Relaxed surfaces of Bi2TiO5 (P1)

Miller indices refer to the conventional cell with roughly a = 8.5 Å, b = 27.9 Å, c = 5.5 Å, alpha = 89.4°, beta = 89.8°, gamma = 70.7°. A slab's termination, or an adsorbate's site, needn't be the most stable one. Unless it was free, the lattice is the bulk crystal's, which may come from another functional.

A (010) slab (20 Bi, 50 O and 10 Ti atoms), relaxed in r2SCAN with the first 52 atoms held:
80
Lattice="5.5431 0 0 0.0285 8.471 0 0 0 40.7141" pbc="T T F"
O 1.046 0.104 12.115
Bi 4.381 7.378 12.243
O 3.726 3.527 12.745
Bi 1.579 4.794 12.651
O 2.811 6.532 13.601
O 3.752 0.686 13.723
O 0.045 6.636 13.88
Ti 4.125 2.401 14.081
Bi 1.617 8.111 14.442
O 0.329 2.614 14.646
O 3.102 2.894 15.527
Bi 4.386 5.848 15.734
Ti 1.355 3.109 16.094
O 2.791 7.328 16.265
O 0.986 4.823 16.451
O 0.029 7.441 16.564
O 0.964 1.992 17.435
Bi 4.366 0.75 17.523
Bi 1.613 6.622 17.921
O 3.758 5.367 17.988
O 2.8 8.388 18.854
O 3.751 2.53 18.985
O 0.007 0.02 19.163
Ti 4.126 4.246 19.338
Bi 1.592 1.5 19.711
O 0.319 4.458 19.931
O 3.093 4.753 20.77
Bi 4.393 7.695 21.014
Ti 1.355 4.957 21.368
O 2.769 0.706 21.538
O 0.983 6.67 21.729
O 5.545 0.816 21.847
O 0.983 3.836 22.711
Bi 4.375 2.595 22.801
Bi 1.593 -0.001 23.195
O 3.76 7.209 23.26
O 2.784 1.764 24.132
O 3.768 4.377 24.267
O 0.018 1.869 24.441
Ti 4.138 6.095 24.613
Bi 1.604 3.347 24.987
O 0.333 6.318 25.194
O 3.107 6.603 26.047
Bi 4.379 1.072 26.298
Ti 1.366 6.806 26.636
O 2.783 2.556 26.819
O 0.968 0.047 27.011
O 0.02 2.668 27.121
O 0.984 5.675 27.969
Bi 4.382 4.441 28.066
O 3.761 0.607 28.55
Bi 1.607 1.855 28.479
Bi 1.695 3.489 7.161
O 3.207 2.073 7.581
O 2.89 5.023 7.777
O 3.466 7.556 8.746
Ti 3.022 0.783 8.855
O 0.669 4.061 8.888
Bi 1.72 6.164 9.15
O 1.223 0.831 9.298
Bi 4.525 3.897 10.447
O 3.338 1.401 10.595
O 2.723 5.481 10.918
Ti 1.518 1.392 11.027
O 5.519 5.592 11.302
O 0.721 2.943 11.483
O 3.509 6.313 29.173
O 2.787 3.63 29.433
O 5.53 3.762 29.79
Ti 4.092 7.889 29.818
O 0.372 7.883 30.126
Bi 1.775 5.333 30.216
O 3.036 8.293 31.268
Bi 4.555 3.097 31.564
Ti 1.212 8.469 31.648
O 0.731 1.679 31.799
O 3.542 5.216 31.76
O 0.251 4.29 32.835
O 0.53 7.312 32.875
Bi 4.625 5.883 33.405

A (120) slab (40 Bi, 100 O and 20 Ti atoms), relaxed in r2SCAN with the first 103 atoms held:
160
Lattice="5.5431 0 0 -0.2391 27.4877 0 0 0 34.0398" pbc="T T F"
Bi 4.155 20.135 11.696
Ti 1.127 10.711 11.941
O 0.835 26.898 12.041
O 3.522 7.78 12.206
Ti 3.915 23.903 12.313
Bi 1.383 14.481 12.571
O 0.118 23.42 12.676
Bi 4.312 0.324 12.833
O 2.559 16.27 12.782
O 2.626 2.587 12.896
O 0.754 20.569 12.863
O 5.335 16.004 12.975
Bi 1.382 18.246 13.031
O 3.516 25.501 13.018
O 5.4 2.37 13.071
O 2.892 22.654 13.193
Bi 4.18 4.117 13.363
Ti 1.145 22.17 13.558
O 0.758 10.833 13.689
O 3.54 19.233 13.815
Ti 3.909 7.904 13.951
Bi 1.369 25.948 14.208
O 0.099 7.375 14.298
O 2.779 0.244 14.442
O 0.827 4.535 14.529
Bi 4.169 11.805 14.472
O 2.573 14.078 14.527
Bi 1.437 2.19 14.649
O -0.221 27.479 14.568
O 3.55 9.513 14.659
O 5.351 13.81 14.715
O 2.879 6.673 14.846
Bi 4.165 15.589 14.95
Ti 1.141 6.16 15.212
O 0.775 22.309 15.304
O 3.643 3.126 15.479
Ti 3.916 19.377 15.562
Bi 1.396 9.932 15.837
O 0.108 18.867 15.931
O 2.573 11.722 16.043
O 0.773 16.024 16.116
Bi 4.176 23.285 16.086
O 2.6 25.525 16.143
O 5.352 11.463 16.235
Bi 1.393 13.703 16.286
O 3.548 20.987 16.258
O -0.166 25.286 16.321
O 2.882 18.144 16.451
Bi 4.17 27.066 16.573
Ti 1.145 17.628 16.814
O 0.798 6.339 16.96
O 3.557 14.683 17.073
Ti 3.322 3.363 17.219
Bi 1.402 21.404 17.443
O 1.495 3.02 17.452
O 1.103 0.037 17.686
O 2.581 23.192 17.656
Bi 4.177 7.282 17.762
O 2.581 9.532 17.787
O -0.182 22.937 17.848
Bi 1.407 25.161 17.894
O 3.629 4.936 17.999
O 5.352 9.272 17.972
Bi 4.172 11.056 18.202
O 3.56 1.836 18.288
Ti 1.714 1.497 18.521
O 0.772 17.763 18.56
O 3.57 26.146 18.696
Ti 3.927 14.834 18.819
Bi 1.383 5.428 19.137
O 0.123 14.339 19.196
O 2.595 7.208 19.345
Bi 4.182 18.738 19.342
O 0.773 11.495 19.359
O 2.589 21.006 19.401
O 5.359 6.975 19.53
O 3.549 16.445 19.507
Bi 1.403 9.175 19.558
O -0.175 20.738 19.587
O 2.896 13.601 19.71
Bi 4.184 22.516 19.826
Ti 1.156 13.092 20.07
O 1.103 1.792 20.171
O 3.551 10.162 20.336
Ti 3.943 26.284 20.443
Bi 1.411 16.862 20.7
O 0.147 25.801 20.806
O 2.587 18.651 20.912
Bi 4.34 2.706 20.963
O 2.655 4.968 21.026
O 0.782 22.95 20.993
O 3.783 0.395 21.147
O 5.363 18.385 21.105
O 5.429 4.751 21.2
Bi 1.41 20.628 21.16
O 2.92 25.035 21.322
Bi 4.209 6.498 21.493
Ti 1.173 24.551 21.687
O 0.786 13.214 21.818
O 3.569 21.614 21.945
Ti 3.938 10.286 22.081
Bi 1.636 0.841 22.337
O 0.128 9.757 22.427
O 4.158 0.615 7.705
Ti 3.152 0.711 8.983
O 1.359 27.022 9.138
O 3.766 12.145 9.154
Bi 3.837 5.068 9.631
O 3.008 2.483 9.692
O 2.587 6.947 9.798
O 5.211 6.904 9.806
Bi 4.032 8.612 10.271
O 3.784 23.95 10.457
O 3.392 27.13 10.55
Ti 1.827 26.225 10.637
Ti 3.891 12.428 10.762
O 2.407 24.296 10.824
Bi 1.382 2.812 11.058
O 2.305 4.724 11.14
O 0.532 9.119 11.239
O 5.119 4.623 11.297
O 0.156 12.129 11.329
O 3.303 14.175 11.328
Bi 4.028 16.496 11.266
Bi 1.151 6.684 11.355
O 2.705 18.545 11.363
O 5.343 18.418 11.494
O 2.909 11.061 11.686
Bi 4.033 14.248 22.646
O 2.856 2.554 22.673
O 2.467 16.353 22.714
O 5.45 2.108 22.774
O 0.726 6.857 22.786
O 2.92 9.052 22.838
O 3.401 11.953 22.76
O 5.221 16.257 22.875
Bi 1.714 4.961 23.026
Bi 4.25 18.137 22.996
Ti 1.189 8.574 23.441
O 0.793 24.657 23.466
Bi 1.367 12.331 23.727
Ti 3.935 21.866 23.694
O 0.187 21.666 24.031
O 0.493 18.605 24.124
O -0.088 14.011 24.229
O 2.53 14.065 24.206
O 3.377 23.522 24.319
Bi 4.079 25.853 24.347
Bi 4.139 2.26 24.449
Bi 1.192 15.846 24.376
O 2.471 0.621 24.49
O 2.951 20.584 24.458
Ti 1.113 20.204 24.893
O 5.18 0.38 25.04
O 1.019 8.895 25.05
Bi 1.378 23.779 25.321
O 2.518 25.609 25.796
O -0.077 25.445 25.907
Bi 1.139 27.271 26.174
O 0.882 20.368 26.511

A (130) slab (40 Bi, 100 O and 20 Ti atoms), relaxed in r2SCAN with the first 108 atoms held:
160
Lattice="5.5431 0 0 -0.2105 30.9556 0 0 0 32.6645" pbc="T T F"
O 2.896 18.317 11.623
Bi 1.411 21.724 11.722
O 5.363 23.3 11.712
O 3.569 26.636 11.675
O 0.773 16.193 11.838
Ti 3.322 7.785 11.908
Ti 1.156 17.921 12.104
O 1.495 7.514 12.223
O 3.629 9.507 12.248
O 2.839 2.363 12.268
Bi 4.409 3.963 12.278
O 0.804 29.995 12.303
O 0.073 2.179 12.503
Bi 1.403 14.006 12.638
Bi 4.415 0.187 12.802
O 2.595 12.052 12.949
O 3.551 15.163 13.13
O 1.103 4.698 13.232
Bi 1.383 10.28 13.217
O 5.359 11.876 13.19
O 3.56 6.592 13.341
Ti 3.944 27.233 13.322
O 3.576 28.97 13.571
Ti 1.714 6.326 13.654
O 2.602 21.848 13.716
Bi 4.193 23.418 13.727
O 0.786 18.497 13.759
O 0.137 26.838 13.813
O 5.379 21.64 13.967
Bi 1.646 2.472 14.054
O 2.82 0.509 14.341
Bi 4.197 19.641 14.259
O 2.911 26.278 14.503
O 0.057 0.313 14.593
O 3.809 3.632 14.569
Bi 1.431 29.684 14.605
O 0.801 24.144 14.738
Ti 3.938 15.741 14.781
O 3.579 17.479 15.042
Ti 1.173 25.875 14.99
O 1.103 7.044 15.169
O 2.655 10.333 15.16
Bi 4.209 11.932 15.209
O 0.128 15.321 15.254
O 5.429 10.169 15.385
Bi 1.422 21.949 15.512
Bi 4.34 8.133 15.693
O 2.601 19.974 15.796
O 2.907 14.788 15.967
O 3.586 23.101 16.013
Bi 1.425 18.192 16.068
O 5.381 19.775 16.05
Ti 4.183 4.225 16.218
O 0.856 12.641 16.224
O 3.783 5.952 16.478
Ti 1.169 14.389 16.455
Bi 4.423 0.427 16.612
O 0.801 26.464 16.639
O 2.618 29.813 16.599
O 0.386 3.854 16.695
O -0.146 29.603 16.849
Bi 1.466 10.41 16.955
Bi 4.211 27.609 17.138
O 2.807 8.478 17.266
O 3.16 3.251 17.394
Bi 1.636 6.695 17.509
O 0.046 8.267 17.454
O 3.671 11.531 17.511
O 1.021 1.152 17.624
Ti 3.956 23.706 17.658
Ti 1.412 2.879 17.874
O 3.578 25.441 17.899
O 0.826 15.02 18.096
O 2.61 18.319 18.055
Bi 4.2 19.898 18.055
O 0.151 23.327 18.152
O 5.381 18.117 18.301
Bi 1.439 29.911 18.396
Bi 4.206 16.141 18.621
O 2.616 27.938 18.675
O 2.925 22.749 18.841
O 3.808 0.113 18.894
Bi 1.44 26.156 18.94
O -0.151 27.732 18.931
Ti 3.351 12.217 19.127
O 0.802 20.626 19.056
Ti 1.184 22.353 19.323
O 1.524 11.947 19.442
O 1.043 3.472 19.522
O 2.868 6.795 19.487
Bi 4.438 8.395 19.497
O 3.658 13.939 19.466
O 0.102 6.612 19.721
Bi 1.432 18.439 19.857
Bi 4.444 4.619 20.02
O 2.624 16.485 20.168
O 3.579 19.596 20.349
Bi 1.412 14.713 20.435
O 5.388 16.309 20.408
Ti 4.183 0.71 20.541
O 1.131 9.13 20.451
O 3.589 11.025 20.559
O 3.815 2.447 20.79
Ti 1.742 10.758 20.873
O 2.63 26.281 20.934
Bi 4.222 27.85 20.946
O 0.376 0.316 21.031
O 0.815 22.93 20.977
O 3.725 30.165 7.523
O 2.555 5.633 8.021
O 5.165 5.69 8.118
Bi 3.765 7.409 8.216
Bi 3.961 3.821 8.369
O 3.785 18.597 8.907
Ti 3.893 30.721 9.056
O 3.475 1.561 9.317
O 2.634 25.268 9.52
Bi 4.077 26.926 9.58
O 0.166 30.584 9.638
Bi 1.118 5.714 9.671
O 5.297 25.205 9.672
Bi 3.989 23.345 9.93
O 5.447 3.846 10.04
O 2.6 4.026 10.065
O 3.937 7.143 10.319
O 2.919 29.624 10.275
Bi 1.663 2.076 10.419
Ti 3.91 19.313 10.386
O 0.596 27.686 10.421
O 3.312 21.127 10.531
Ti 1.135 29.408 10.635
O 2.747 13.799 10.976
O 5.365 13.761 11.13
Bi 4.189 15.567 11.087
O 0.114 18.999 11.097
Bi 1.291 25.472 11.162
Bi 4.067 12.023 11.373
O 2.531 23.538 11.479
O -0.162 26.055 21.126
Bi 1.555 6.771 21.286
O 2.86 4.92 21.486
Bi 4.143 24.022 21.542
O 2.915 30.604 21.525
Bi 1.684 3.159 21.627
O 0.231 4.849 21.661
Ti 3.964 20.134 22.038
O 0.518 28.501 22.128
O 3.416 21.934 22.244
O 1.214 11.466 22.27
Ti 1.169 30.28 22.283
O 0.195 20.081 22.474
Bi 1.266 26.154 22.75
O 2.924 19.191 23.102
Bi 1.449 22.583 23.144
O 2.634 24.413 23.056
O -0.046 24.323 23.167
O 1.254 0.073 23.741
Ti 1.281 19.55 23.986
O 1.444 21.259 24.802
O 0.71 18.378 24.983
